Relaxed structures: amorphous SiO2/HfO2 with an oxide layer of 75% Ga and 25% Ac

Each slab has the added oxide between SiO2 below and HfO2 above. Learned potentials melted, quenched and relaxed it. DFT then relaxed only its middle, for up to 12 steps.

A slab (Ac2Ga6Hf24O108Si24), relaxed in r2SCAN:
164
Lattice="10.5 0 0 0 10.5 0 0 0 29" pbc="T T F"
O 8.869 8.301 5.425
O 10.175 5.834 5.546
O 0.759 0.532 5.682
O 0.396 3.266 5.728
O 6.502 7.397 5.672
O 6.655 10.052 5.675
O 6.299 2.237 5.811
O 8.28 4 5.826
O 0.887 8.255 5.987
Si 10.03 7.358 6.113
Si 7.415 8.677 6.069
Si 9.808 4.388 6.221
O 5.803 4.938 6.224
Si 6.811 3.659 6.418
Si 0.844 1.93 6.533
Si 6.358 0.833 6.656
Si 0.954 9.727 6.668
Si 6.037 6.415 6.867
O 2.39 1.992 7.096
O 2.43 9.941 7.336
O 4.859 0.7 7.372
O 4.779 7.23 7.509
O 7.738 0.859 7.555
O 10.222 1.77 7.733
O 9.678 7.114 7.676
O 7.6 8.695 7.712
O 10.159 9.803 7.69
Si 3.263 0.778 7.807
O 9.866 4.404 7.835
O 6.827 3.411 8.015
O 7.197 6.24 8.026
Si 9.21 0.554 8.202
Si 8.287 7.394 8.444
O 2.878 5.903 8.577
O 4.265 3.652 8.833
Si 3.914 7.117 8.852
Si 10.451 3.629 9.124
Si 5.832 3.406 9.312
O 1.562 3.787 9.3
O 3.017 0.859 9.391
Si 3.02 4.513 9.417
O 3.066 8.322 9.528
O 9.048 0.511 9.77
O 5.015 6.81 9.989
O 8.656 7.618 10.001
O 5.787 2.091 10.252
O 9.569 3.159 10.264
O 6.233 4.617 10.29
Si 2.494 0.853 10.917
O 3.598 4.86 10.917
Si 5.124 5.56 10.995
O 0.902 1.194 11.063
Si 3.358 8.558 11.129
Si 9.858 0.635 11.154
O 4.872 9.11 11.186
Si 8.842 8.287 11.489
O 9.994 9.492 11.557
O 2.462 9.857 11.597
O 3.564 1.75 11.714
Si 5.213 1.96 11.798
O 7.428 8.963 11.803
O 2.867 7.393 12.105
O 8.987 1.303 12.313
Si 6.001 9.529 12.263
O 5.951 0.64 12.374
O 5.574 6.037 12.44
O 9.338 7.17 12.563
O 5.511 3.187 12.754
Ga 5.393 4.731 13.666
Ga 2.644 6.45 13.666
O 5.6 8.926 13.69
O 0.874 5.894 13.847
Si 8.935 1.122 13.941
Si 9.917 6.602 14.009
Ac 0.951 9.734 14.01
O 8.738 10.041 14.216
O 3.636 5.062 14.32
O 10.472 1.447 14.434
O 3.064 0.406 14.6
Ga 4.209 9.473 14.591
O 7.887 2.078 14.662
O 8.921 5.556 14.775
O 2.913 7.978 14.807
O 10.125 7.889 14.984
O 6.044 4.987 15.383
Ga 8.641 8.931 15.697
O 7.22 7.875 15.827
Ac 10.431 3.54 15.854
Ga 7.456 6.087 15.875
O 5.072 2.462 15.995
O 2.491 3.104 16.045
Ga 6.857 2.163 16.172
Hf 4.117 4.223 16.246
O 4.54 9.463 16.39
Hf 2.796 1.144 16.512
O 1.828 9.755 16.706
Hf 3.063 8.063 16.924
O 8.005 3.399 16.972
O 9.515 9.794 17.009
O 3.66 6.119 17.071
O 6.964 0.693 17.396
O 0.946 1.589 17.412
O 7.775 5.958 17.732
O 0.366 4.878 17.754
O 4.077 0.946 18.082
Hf 5.536 9.776 18.126
O 1.518 7.696 18.151
O 4.458 4.079 18.313
Hf 0.37 9.455 18.35
O 4.351 8.085 18.587
Hf 7.914 4.135 18.802
O 7.107 8.812 18.811
Hf 4.271 6.028 19.078
Hf 0.623 6.163 19.139
Hf 7.837 1.078 19.247
O 9.248 2.616 19.229
O 9.775 7.827 19.167
Hf 0.833 1.884 19.376
O 6.541 2.792 19.356
Hf 7.911 7.16 19.362
O 1.726 0.054 19.531
Hf 4.457 2.314 19.458
O 9.55 0.099 19.736
O 2.535 2.762 19.69
O 5.89 0.372 19.837
O 2.479 5.59 19.817
O 6.183 5.63 19.763
O 9.261 5.384 19.853
O 0.708 1.416 21.428
O 4.212 1.411 21.427
O 7.716 1.415 21.431
O 0.712 6.667 21.44
O 4.214 6.662 21.436
O 7.72 6.664 21.436
O 0.715 4.139 21.636
O 4.212 4.135 21.625
O 7.717 4.138 21.63
O 0.716 9.386 21.628
O 4.217 9.384 21.622
O 7.72 9.387 21.625
Hf 2.466 0.001 21.907
Hf 5.968 0.002 21.911
Hf 9.467 0.006 21.914
Hf 2.465 5.253 21.923
Hf 5.964 5.252 21.917
Hf 9.466 5.256 21.924
Hf 0.714 2.664 23.018
Hf 4.213 2.664 23.013
Hf 7.714 2.666 23.017
Hf 0.717 7.92 23.023
Hf 4.218 7.918 23.017
Hf 7.719 7.918 23.018
O 2.462 1.371 23.378
O 5.964 1.371 23.384
O 9.464 1.373 23.388
O 5.961 3.813 23.44
O 9.464 3.815 23.45
O 2.466 6.625 23.394
O 5.969 6.622 23.388
O 9.466 6.626 23.398
O 2.47 9.067 23.441
O 5.968 9.065 23.439
O 9.468 9.069 23.445
O 2.466 3.812 23.45

A slab (Ac2Ga6Hf24O108Si24), relaxed in r2SCAN:
164
Lattice="10.5 0 0 0 10.5 0 0 0 29" pbc="T T F"
O 4.819 0.511 5.266
O 2.461 5.691 5.429
O 5.513 8.206 5.418
O 1.726 8.403 5.533
O 7.354 10.024 5.534
O 10.147 10.12 5.506
O 2.208 0.648 5.594
O 3.628 3.132 5.62
O 5.112 5.533 5.606
O 7.657 6.452 5.571
O 10.402 6.494 5.8
Si 3.611 1.467 5.942
Si 5.764 9.775 5.861
Si 3.704 4.766 6.032
Si 6.106 6.777 6.01
Si 1.202 9.896 6.013
Si 1.471 6.856 6.067
Si 8.765 9.824 6.351
Si 8.962 6.721 6.542
O 8.879 8.307 6.947
O 8.666 0.412 7.54
O 3.866 1.414 7.543
O 5.441 9.821 7.468
O 6.324 6.992 7.615
O 1.096 9.805 7.617
O 8.414 3.063 7.688
O 3.632 4.993 7.653
O 1.766 6.825 7.676
O 8.94 5.704 7.821
Si 7.987 1.631 8.337
Si 5.03 0.634 8.36
O 6.371 1.542 8.41
Si 3.048 6.274 8.498
Si 8.961 4.293 8.618
O 4.09 7.516 8.696
O 0.04 3.918 8.979
Si 5.838 7.649 9.003
Si 0.545 10.045 9.203
O 0.386 1.173 9.474
O 6.855 8.966 9.482
O 9.59 9.334 9.531
O 8.24 1.022 9.816
O 4.536 0.32 9.853
O 7.955 4.138 9.858
Si 0.337 2.715 10.05
O 2.744 5.694 9.982
Si 8.149 9.873 10.09
O 6.281 6.59 10.152
O 1.527 9.338 10.319
O 1.887 3.005 10.359
O 9.777 3.082 11.275
Si 8.181 3.564 11.373
Si 4.412 0.622 11.452
Si 3.215 5.929 11.505
O 3.985 2.202 11.677
Si 6.317 6.074 11.688
O 8.087 10.019 11.709
Si 2.556 2.947 11.789
Si 2.123 8.987 11.824
O 4.747 5.546 11.853
O 2.725 7.423 11.898
O 7.441 2.287 11.99
O 3.338 10.062 12.025
O 7.399 4.851 12.086
O 5.76 0.391 12.265
O 2.531 4.578 12.336
Si 7.324 0.738 12.512
O 1.603 2.151 12.789
O 6.518 7.133 12.842
O 1.127 9.17 13.068
O 7.815 0.731 14.038
O 0.099 4.62 14.021
Ga 1.896 4.659 14.227
Ga 2.249 1.56 14.335
O 3.997 1.125 14.684
O 3.026 5.992 14.74
Ga 0.996 9.256 14.899
Ac 6.25 6.283 14.974
O 6.179 9.231 14.975
O 2.597 3.243 15.152
O 8.221 3.639 15.166
Si 9.496 4.648 15.196
O 8.768 6.143 15.255
O 9.616 9.088 15.298
O 1.09 0.645 15.414
O 2.952 9.051 15.428
Hf 7.962 10.045 15.648
Hf 4.686 10.04 15.826
Ga 4.282 2.643 15.937
O 0.88 7.603 15.962
O 5.895 1.451 16.338
Ga 7.561 2.384 16.304
O 5.274 4.173 16.335
Hf 2.833 7.156 16.25
O 10.314 4.55 16.587
Hf 9.459 7.404 16.637
O 4.824 7.463 16.582
O 8.62 0.971 16.89
O 7.771 8.434 17.043
Ga 1.595 1.104 17.152
O 3.4 1.631 17.31
O 5.498 9.856 17.747
O 7.211 6.035 17.857
O 2.204 6.066 17.895
O 1.604 9.974 17.949
O 7.215 2.846 18.087
O 1.11 2.658 18.208
Hf 5.93 4.455 18.316
Hf 0.588 4.768 18.374
O 9.911 6.603 18.444
Hf 5.917 7.867 18.352
Hf 5.617 1.212 18.635
O 4.861 6.02 18.98
O 4.64 3.095 19.065
O 4.021 8.28 19.211
Ac 9.106 1.921 19.547
Hf 2.787 2.46 19.595
O 9.617 4.328 19.609
Hf 2.587 9.68 19.636
O 3.985 0.721 19.721
Hf 8.291 6.017 19.686
Hf 3.08 6.449 19.703
O 6.914 0.934 20.04
O 2.024 4.466 19.986
O 7.052 7.686 20.009
O 6.961 4.572 20.122
O 1.482 0.951 20.186
O 1.694 7.888 20.162
O 2.936 2.648 21.766
O 8.188 2.649 21.784
O 2.931 6.147 21.765
O 8.183 6.152 21.783
O 2.937 9.662 21.767
O 8.192 9.659 21.784
O 0.406 2.649 21.971
O 5.662 2.651 21.976
O 0.403 6.148 21.967
O 5.658 6.153 21.97
O 0.409 9.65 21.972
O 5.663 9.654 21.975
Hf 1.519 4.399 22.25
Hf 1.518 7.899 22.248
Hf 1.523 0.901 22.253
Hf 6.777 0.902 22.27
Hf 6.773 4.401 22.266
Hf 6.773 7.902 22.267
Hf 9.44 2.646 23.367
Hf 4.183 2.65 23.357
Hf 9.437 6.147 23.366
Hf 4.181 6.15 23.354
Hf 9.442 9.649 23.367
Hf 4.185 9.654 23.355
O 2.892 0.905 23.728
O 8.146 0.901 23.746
O 2.888 4.402 23.723
O 8.142 4.4 23.74
O 2.889 7.903 23.718
O 8.143 7.901 23.74
O 0.089 0.898 23.787
O 5.332 0.901 23.789
O 0.085 4.398 23.785
O 5.328 4.403 23.784
O 0.085 7.895 23.782
O 5.328 7.901 23.786

A slab (Ac2Ga6Hf24O108Si24), relaxed in r2SCAN:
164
Lattice="10.5 0 0 0 10.5 0 0 0 29" pbc="T T F"
O 3.032 5.545 5.274
O 1.016 7.548 5.308
O 3.666 2.724 5.35
O 10.329 9.98 5.499
O 8.821 7.913 5.575
O 4.324 0.111 5.735
O 6.169 8.656 5.698
O 1.853 0.997 5.881
O 6.963 6.157 5.938
O 3.54 8.05 5.936
O 9.912 2.078 5.995
Si 3.625 4.202 6.04
Si 2.386 6.914 5.955
Si 10.304 8.427 5.977
Si 3.38 1.358 6.202
Si 7.364 7.682 6.242
Si 0.332 0.782 6.317
Si 4.714 9.126 6.279
O 7.902 3.769 6.427
O 5.187 4.408 6.407
O 10.488 4.592 6.719
Si 6.7 4.818 6.784
Si 9.413 3.357 6.862
O 2.556 3.998 7.263
O 1.871 6.428 7.439
O 10.494 8.426 7.607
Si 1.29 4.928 7.675
O 3.558 1.579 7.809
O 7.48 7.823 7.841
O 0.295 0.471 7.92
O 4.841 9.188 7.881
O 9.469 2.91 8.423
O 6.757 5.049 8.396
Si 10.331 9.633 8.696
O 4.723 3.605 9.023
Si 4.222 2.057 9.147
O 0.908 4.547 9.189
Si 7.645 8.367 9.348
O 5.328 0.907 9.45
O 8.853 9.475 9.351
Si 5.008 9.796 9.373
Si 5.639 4.84 9.587
Si 10.101 3.721 9.7
O 6.325 9.069 9.949
O 0.933 9.414 9.874
O 4.668 5.993 10.136
O 2.974 2.006 10.187
O 3.642 9.523 10.166
O 9.161 4.842 10.349
O 7.892 7.086 10.294
Si 2.216 9.086 10.821
O 10.45 2.667 10.863
O 6.694 4.603 10.906
Si 8.054 5.705 11.123
O 2.271 7.514 11.142
Ga 3.426 6.18 11.487
Si 3.308 2.707 11.576
O 8.008 1.951 11.686
O 2.81 4.272 11.653
O 4.871 2.577 11.848
Si 9.534 2.199 12.136
Ga 6.612 3.002 12.121
O 2.043 10.015 12.166
O 8.229 6.029 12.649
O 10.39 0.95 12.736
O 2.345 2.126 12.785
Si 1.474 0.691 13.106
O 9.462 3.379 13.25
O 3.455 6.052 13.353
O 6.399 9.482 13.457
Hf 2.35 4.359 13.701
O 6.489 3.59 13.82
O 0.617 5.346 13.969
Ac 8.182 8.083 14.099
Si 10.222 4.094 14.49
O 1.604 0.384 14.666
O 4.985 1.064 14.75
Si 6.104 10.381 14.762
O 0.963 3.141 14.946
O 7.524 0.725 15.054
Ga 5.172 2.821 15.055
O 3.647 3.888 15.066
Ga 7.379 4.662 15.085
O 6.871 6.399 15.057
Ac 4.6 6.449 15.649
O 9.129 4.395 15.651
Ga 0.967 1.503 15.937
O 5.999 9.255 15.949
O 9.297 9.432 15.982
Si 8.582 0.382 16.221
O 6.074 3.966 16.2
O 9.682 1.548 16.352
O 1.601 2.075 17.527
O 0.44 7.379 17.579
O 4.483 7.75 17.635
O 7.812 0.125 17.666
O 4.234 5.155 17.824
O 4.405 2.614 17.88
O 7.762 2.723 17.917
O 0.856 4.694 17.879
O 7.768 5.23 17.911
O 7.838 8.019 17.902
O 1.044 10.015 17.937
Hf 9.403 3.954 18.036
O 4.227 10.257 18.009
Hf 9.748 8.848 18.087
Hf 6.048 9.092 18.06
Hf 2.671 3.725 18.268
Hf 6.08 3.824 18.288
Ga 2.702 9.239 18.427
Hf 0.921 1.109 19.331
O 9.796 2.388 19.295
Hf 0.794 6.357 19.26
O 2.514 7.642 19.329
Hf 4.378 1.237 19.41
Hf 7.904 1.294 19.386
Hf 4.302 6.535 19.355
Hf 7.807 6.607 19.403
O 6.017 7.675 19.608
O 6.117 2.376 19.741
O 9.543 5.078 19.75
O 9.631 7.604 19.713
O 6.202 10.381 19.724
O 9.602 10.369 19.725
O 2.596 2.419 19.762
O 2.593 5.14 19.819
O 6.023 5.157 19.835
O 2.615 10.408 19.92
O 0.843 1.021 21.496
O 4.35 1.023 21.491
O 7.853 1.018 21.5
O 0.84 6.269 21.496
O 4.349 6.268 21.492
O 7.845 6.268 21.496
O 0.844 3.744 21.685
O 4.346 3.747 21.685
O 7.844 3.74 21.685
O 0.848 8.997 21.687
O 4.352 8.998 21.676
O 7.854 8.993 21.687
Hf 2.594 4.865 21.978
Hf 6.098 4.865 21.979
Hf 9.593 4.863 21.978
Hf 2.601 10.116 21.974
Hf 6.104 10.116 21.974
Hf 9.601 10.117 21.985
Hf 0.846 2.28 23.077
Hf 4.348 2.281 23.074
Hf 7.846 2.28 23.08
Hf 0.845 7.53 23.076
Hf 4.348 7.533 23.069
Hf 7.847 7.528 23.078
O 2.602 0.992 23.442
O 6.098 0.993 23.443
O 2.595 6.244 23.442
O 6.098 6.243 23.448
O 9.595 6.239 23.448
O 9.601 0.991 23.457
O 2.595 3.433 23.505
O 6.096 3.434 23.509
O 9.594 3.432 23.505
O 2.601 8.683 23.499
O 6.096 8.684 23.5
O 9.598 8.681 23.512

A slab (Ac2Ga6Hf24O108Si24), relaxed in r2SCAN:
164
Lattice="10.5 0 0 0 10.5 0 0 0 29" pbc="T T F"
O 9.397 2.346 5.233
O 8.346 4.826 5.24
O 0.727 4.237 5.266
Si 9.644 3.925 5.635
O 1.41 1.772 5.703
O 10.32 10.194 5.724
O 6.551 6.678 5.846
O 3.377 3.662 5.91
Si 10.37 1.303 6.019
Si 1.814 3.294 6.113
O 2.364 9.515 6.228
Si 7.235 5.285 6.356
O 6.019 4.172 6.501
O 4.699 8.564 6.452
Si 0.819 9.331 6.678
O 4.219 6.012 6.771
Si 5.361 7.169 6.838
Si 4.443 4.417 6.894
O 0.429 7.787 7.007
O 9.6 4.135 7.222
Si 3.451 9.07 7.356
O 9.992 1.498 7.6
O 1.483 3.366 7.711
O 7.773 5.666 7.866
O 2.749 7.837 8.194
O 0.869 9.965 8.179
Si 0.24 4.218 8.34
O 4.112 3.984 8.419
Si 1.226 7.245 8.355
O 5.928 7.349 8.366
O 4.053 10.207 8.359
O 0.948 5.666 8.452
Si 10.428 0.563 8.854
Si 7.192 6.537 9.089
O 9.014 10.421 9.449
O 4.838 1.855 9.552
O 6.366 10.246 9.635
Si 4.826 0.256 9.681
O 10.336 3.626 9.744
O 8.476 7.348 9.679
O 0.603 7.83 9.706
Si 3.953 3.161 9.752
O 0.539 1.238 10.218
O 2.438 2.868 10.219
O 6.692 5.595 10.309
Si 7.732 0.233 10.391
Si 0.895 2.765 10.63
Si 9.837 7.391 10.595
O 7.649 1.794 10.883
O 4.517 4.103 10.904
O 4.114 0.008 11.139
O 10.22 5.932 11.281
O 2.38 5.573 11.479
O 9.714 8.471 11.738
Si 6.425 5.723 11.909
Si 3.821 5.078 11.989
O 7.571 10.089 11.96
O 0.708 3.573 12.072
Si 0.922 5.235 12.089
O 4.896 6.263 12.144
O 7.426 6.794 12.514
Ga 7.122 1.347 12.566
Si 4.063 0.311 12.743
O 6.456 4.25 12.748
O 5.225 1.791 12.915
Hf 8.397 8.399 13.185
O 2.584 0.572 13.34
O 3.828 4.084 13.299
Si 5.273 3.386 13.545
O 4.955 9.734 13.486
O 1.003 5.708 13.643
O 1.676 8.326 13.673
O 9.747 10.137 14.04
O 7.961 1.766 14.136
Ga 1.247 9.995 14.153
O 9.37 7.246 14.417
Si 1.823 6.962 14.507
O 3.31 6.436 14.687
Si 9.121 0.854 14.944
O 7.12 8.621 14.925
O 5.624 3.376 15.106
Ac 9.756 4.482 15.062
O 10.397 1.821 15.211
Ga 5.475 9.436 15.194
Ga 8.327 7.542 15.909
O 1.068 7.026 15.959
O 5.385 0.574 16.087
O 1.254 10.136 16.057
O 7.975 5.771 16.17
O 8.218 0.512 16.258
Hf 6.753 2.17 16.405
O 1.163 3.684 16.475
Ac 4.689 5.877 16.484
O 4.596 8.567 16.538
O 8.448 3.292 16.696
Hf 1.1 1.644 16.916
Ga 0.645 8.546 16.91
O 9.25 8.617 17.104
O 2.945 1.189 17.801
O 6.179 3.648 17.811
Hf 4.657 10.15 17.949
O 10.089 1.01 18.039
Ga 1.236 4.794 17.993
Hf 7.915 4.816 18.068
O 2.789 5.793 18.065
O 6.544 6.38 18.081
O 6.624 1.155 18.213
O 9.988 5.523 18.167
Hf 8.225 10.146 18.35
O 6.387 9.199 18.567
O 0.959 8.12 18.674
O 1.188 3.169 18.992
O 3.577 8.882 18.978
O 8.217 3.312 19.545
Hf 9.977 7.082 19.612
Hf 2.889 7.172 19.602
O 8.529 8.536 19.615
Hf 2.933 2.041 19.681
Hf 9.937 2.116 19.735
Hf 6.166 2.494 19.657
Hf 6.599 7.478 19.674
O 4.405 3.378 19.755
O 4.686 0.834 19.982
O 8.436 0.713 20.095
O 8.143 6.039 20.071
O 4.748 6.525 20.122
O 1.186 0.984 20.239
O 1.182 6.087 20.23
O 2.956 2.027 21.775
O 6.456 2.029 21.776
O 9.95 2.031 21.777
O 2.955 7.278 21.787
O 6.456 7.281 21.789
O 9.948 7.282 21.79
O 2.958 4.753 21.979
O 6.459 4.754 21.981
O 9.958 4.755 21.983
O 2.957 10 21.973
O 6.458 10 21.976
O 9.957 10.002 21.976
Hf 1.207 0.616 22.258
Hf 4.709 0.615 22.259
Hf 8.207 0.619 22.261
Hf 1.208 5.868 22.273
Hf 4.71 5.867 22.272
Hf 8.207 5.871 22.276
Hf 2.958 3.278 23.361
Hf 6.459 3.278 23.364
Hf 9.958 3.279 23.364
Hf 2.957 8.534 23.368
Hf 6.457 8.533 23.37
Hf 9.956 8.535 23.371
O 1.206 1.985 23.729
O 4.707 1.984 23.73
O 8.206 1.986 23.736
O 1.205 7.239 23.743
O 4.706 7.238 23.744
O 1.211 4.426 23.795
O 4.708 4.425 23.794
O 8.209 4.427 23.796
O 8.205 7.239 23.751
O 1.208 9.681 23.789
O 4.706 9.681 23.79
O 8.208 9.682 23.792

A slab (Ac2Ga6Hf24O108Si24), relaxed in r2SCAN:
164
Lattice="10.5 0 0 0 10.5 0 0 0 29" pbc="T T F"
O 6.332 1.3 5.342
O 9.19 0.723 5.362
O 3.861 0.31 5.505
O 1.359 10.039 5.588
O 3.289 8.157 5.769
O 3.444 5.372 5.921
Si 7.74 1.018 6.116
Si 10.483 0.13 6.234
Si 4.929 1.329 6.196
Si 2.856 9.693 6.151
O 4.402 2.863 6.276
Si 3.821 6.833 6.548
O 5.456 6.79 6.565
O 7.414 4.981 6.835
O 1.947 3.514 6.921
Si 3.469 4.04 6.871
O 8.003 7.577 6.931
O 7.447 10.14 6.898
O 0.426 1.409 7.104
O 7.867 2.301 7.103
O 9.841 3.925 7.069
O 9.927 9.384 7.107
Si 6.879 6.454 7.26
Si 0.567 2.962 7.495
Si 8.284 3.799 7.53
Si 8.409 9.022 7.536
O 5.157 0.792 7.729
O 3.045 9.826 7.781
O 3.082 6.84 8.026
O 3.98 4.497 8.376
O 5.314 8.679 8.549
Si 4.472 10.071 8.555
O 6.716 6.516 8.879
O 0.556 2.949 9.113
O 8.104 3.951 9.122
O 8.279 9.181 9.128
Si 3.416 5.815 9.185
Si 5.71 7.524 9.645
O 1.991 5.632 9.881
O 4.478 6.599 10.149
O 4.336 10.47 10.076
Si 1.114 2.481 10.644
Si 7.434 3.959 10.636
Si 8.06 8.769 10.633
O 2.305 1.35 10.816
O 6.522 8.192 10.893
O 9.096 7.603 10.954
O 5.858 4.111 11.16
O 7.944 2.566 11.282
O 8.11 5.239 11.325
Si 3.42 0.265 11.359
Si 1.59 5.419 11.426
O 10.399 1.806 11.484
O 1.626 3.793 11.495
O 8.364 10.067 11.508
O 2.751 9.31 11.81
O 0.136 5.89 11.892
Si 9.086 6.319 11.931
O 2.622 6.418 12.216
Si 9.125 2.325 12.355
O 4.419 0.756 12.513
Si 5.518 4.248 12.81
Si 2.819 7.973 12.768
Si 8.47 10.049 13.13
O 9.478 3.634 13.177
O 3.946 3.887 13.312
O 5.911 5.703 13.368
O 8.613 6.837 13.414
O 8.696 1.158 13.479
O 6.356 3.044 13.5
O 4.238 7.947 13.572
O 7.049 9.448 13.599
Ga 5.579 1.449 13.707
O 9.783 9.319 13.677
O 1.567 8.095 13.809
Hf 6.204 7.62 13.943
Ga 10.161 7.477 14.311
O 1.622 2.795 14.36
Si 3.182 3.193 14.6
Ga 0.073 3.906 14.574
O 0.427 5.702 14.762
O 3.981 1.732 14.915
Ac 1.079 10.409 15.157
O 6.548 1.105 15.386
Ac 2.434 6.644 15.747
O 6.294 7.876 15.829
O 3.26 4.124 15.922
O 9.667 3.034 15.985
O 10.461 8.22 15.961
Ga 8.353 1.609 16.05
O 2.843 9.06 16.052
Ga 4.985 1.079 16.355
O 9.247 0.094 16.59
O 4.822 10.124 17.494
O 4.482 2.149 17.712
O 7.838 2.324 17.73
O 1.259 4.969 17.656
Hf 6.29 8.604 17.745
O 1.27 10.212 17.742
O 1.326 2.444 17.811
O 4.549 7.495 17.809
Hf 10.05 8.922 17.824
O 8.245 4.881 17.857
O 1.407 7.649 17.876
O 8.236 7.929 17.86
Hf 3.054 3.726 18.044
Hf 10.074 3.813 17.99
O 5.006 4.611 18.041
Hf 2.984 9.015 18.07
Ga 6.703 3.898 18.461
O 6.664 10.414 19.074
Hf 1.232 1.105 19.265
Hf 8.313 6.401 19.311
O 9.854 10.485 19.318
Hf 4.815 1.049 19.36
Hf 8.229 1.132 19.354
Hf 4.816 6.213 19.395
Hf 1.28 6.344 19.367
O 3.076 0.011 19.482
O 3.002 5.209 19.464
O 10.046 5.246 19.523
O 9.949 2.541 19.649
O 6.397 7.742 19.647
O 10.052 7.777 19.706
O 3.056 2.515 19.776
O 6.433 2.487 19.794
O 6.645 5.273 19.799
O 3.008 7.76 19.838
O 1.255 1.385 21.425
O 4.752 1.386 21.427
O 8.254 1.385 21.426
O 1.255 6.636 21.429
O 4.753 6.635 21.43
O 8.251 6.637 21.43
O 1.252 3.907 21.618
O 4.753 3.907 21.622
O 8.254 3.907 21.621
O 1.253 9.156 21.62
O 4.756 9.159 21.619
O 8.252 9.157 21.623
Hf 3.002 2.789 21.911
Hf 6.503 2.79 21.911
Hf 10.003 2.789 21.91
Hf 3.004 8.039 21.913
Hf 6.502 8.038 21.916
Hf 10.003 8.039 21.915
Hf 1.254 0.124 23.007
Hf 4.754 0.124 23.008
Hf 8.254 0.122 23.009
Hf 1.254 5.372 23.008
Hf 4.752 5.373 23.011
Hf 8.253 5.373 23.009
O 3.002 1.413 23.383
O 6.504 1.407 23.378
O 10.003 1.409 23.379
O 3 4.222 23.437
O 6.504 4.218 23.44
O 10.004 4.22 23.438
O 3.003 6.663 23.386
O 6.5 6.658 23.386
O 10.003 6.66 23.383
O 3.004 9.473 23.436
O 6.502 9.467 23.445
O 10.004 9.469 23.441

A slab (Ac2Ga6Hf24O108Si24), relaxed in r2SCAN:
164
Lattice="10.5 0 0 0 10.5 0 0 0 29" pbc="T T F"
O 3.067 4.83 5.384
O 5.625 4.54 5.504
O 4.667 7.1 5.452
O 2.52 8.545 5.579
O 5.421 1.825 5.765
O 1.335 2.779 5.794
O 0.708 10.421 5.837
Si 4.436 5.567 5.898
O 0.04 7.7 5.914
O 4.965 9.688 5.897
O 9.241 5.176 6.024
Si 4.02 8.399 6.188
O 3.071 0.876 6.285
O 7.597 3.036 6.263
Si 1.106 8.886 6.297
Si 1.522 1.25 6.399
Si 5.995 3.208 6.369
Si 2.011 4.146 6.426
Si 4.64 0.647 6.53
Si 10.241 6.297 6.692
O 1.077 5.396 6.88
Si 8.636 4.002 6.994
O 4.352 5.691 7.519
O 9.753 3.099 7.735
O 2.792 3.655 7.779
O 3.855 8.33 7.818
O 1.115 1.322 7.944
O 5.402 3.393 7.893
O 1.316 8.785 7.923
O 5.012 0.699 8.115
O 9.558 6.74 8.111
O 7.817 4.798 8.15
Si 4.153 4.334 8.378
Si 10.461 2.067 8.753
Si 2.661 8.774 8.841
Si 8.626 5.834 9.08
O 5.872 8.993 9.201
O 9.379 1.066 9.421
Si 4.909 10.32 9.431
O 3.308 10.046 9.593
O 7.475 6.811 9.686
O 8.434 9.258 9.825
O 0.489 2.959 9.996
O 4.126 4.407 9.983
O 2.338 7.768 10.038
Si 7.136 8.35 9.951
O 9.588 5.184 10.231
Si 9.178 10.482 10.609
O 5.428 0.633 10.697
Si 10.293 3.95 11.069
O 0.07 10.012 11.237
Si 4.047 4.979 11.495
O 6.645 8.446 11.54
Si 2.722 7.578 11.598
O 2.825 5.984 11.661
O 5.426 5.826 11.769
O 8.226 0.389 11.895
O 9.055 3.328 11.94
O 4.206 8.144 12.022
Ga 6.457 10.468 11.956
O 0.982 4.226 12.149
Si 5.601 7.365 12.321
O 3.662 3.908 12.686
O 1.681 8.101 12.651
Ga 0.146 8.982 12.699
O 2.009 1.912 12.995
Si 2.074 3.517 13.148
O 9.183 8.044 13.31
Si 8.761 3.77 13.484
O 5.971 0.485 13.592
O 9.126 5.349 13.569
O 6.26 7.306 13.726
O 7.317 3.352 14.052
Ga 2.077 0.68 14.275
Si 9.336 6.765 14.313
O 0.569 10.033 14.283
O 9.78 2.894 14.434
O 3.559 10.177 14.591
O 1.824 3.956 14.707
Si 5.081 0.066 14.916
Ac 8.285 0.682 14.894
O 0.264 6.958 15.061
Ac 5.505 4.032 15.493
Ga 6.59 7.705 15.474
O 8.261 6.743 15.584
O 6.085 9.467 15.577
O 5.243 1.395 15.872
O 1.703 1.53 15.907
Hf 0.397 8.757 15.918
Hf 0.438 3.191 16.04
O 5.389 6.434 16.004
O 9.122 9.222 16.125
O 9.528 1.719 16.691
O 10.15 4.743 17.289
O 6.725 2.853 17.461
O 4.209 4.862 17.598
O 7.072 7.864 17.578
O 0.918 9.867 17.559
Hf 8.789 6.597 17.727
O 3.84 10.335 17.719
Hf 2.143 1.007 17.824
O 7.174 5.358 17.757
O 0.366 7.368 17.766
O 7.269 0.264 17.87
O 3.498 7.492 17.936
Hf 5.445 1.331 18.036
Hf 5.368 6.568 17.995
O 3.623 2.353 18.091
O 1.025 2.69 18.207
Ga 8.788 1.3 18.271
Ga 1.952 6.731 18.503
Hf 7.136 3.95 19.178
Hf 10.498 4.071 19.191
O 8.926 8.064 19.243
Hf 7.181 9.194 19.182
O 8.87 2.823 19.325
Hf 3.89 3.933 19.264
Hf 0.222 9.081 19.307
Hf 3.725 9.114 19.312
O 1.932 5.151 19.506
O 5.47 8.071 19.479
O 9.179 0.077 19.64
O 5.531 2.752 19.64
O 8.98 5.426 19.62
O 5.458 0.058 19.719
O 1.979 0.17 19.728
O 5.457 5.33 19.743
O 1.914 8.061 19.822
O 0.227 4.21 21.366
O 3.724 4.208 21.367
O 7.224 4.209 21.365
O 0.226 9.46 21.364
O 3.724 9.458 21.365
O 7.226 9.459 21.362
O 0.227 1.487 21.558
O 3.726 1.486 21.559
O 7.225 1.486 21.558
O 0.227 6.737 21.559
O 3.726 6.735 21.562
O 7.227 6.735 21.558
Hf 1.976 0.373 21.849
Hf 5.475 0.373 21.848
Hf 8.976 0.374 21.847
Hf 5.476 5.622 21.85
Hf 8.976 5.623 21.849
Hf 1.975 5.622 21.851
Hf 0.227 2.958 22.948
Hf 3.726 2.958 22.95
Hf 7.226 2.958 22.949
Hf 0.226 8.21 22.949
Hf 3.727 8.208 22.949
Hf 7.227 8.209 22.946
O 1.973 4.253 23.325
O 5.475 4.254 23.324
O 8.976 4.252 23.322
O 1.974 9.503 23.322
O 5.477 9.504 23.321
O 8.974 9.503 23.319
O 1.977 1.811 23.373
O 5.476 1.813 23.373
O 8.975 1.811 23.372
O 1.976 7.062 23.374
O 5.477 7.064 23.372
O 8.976 7.062 23.373
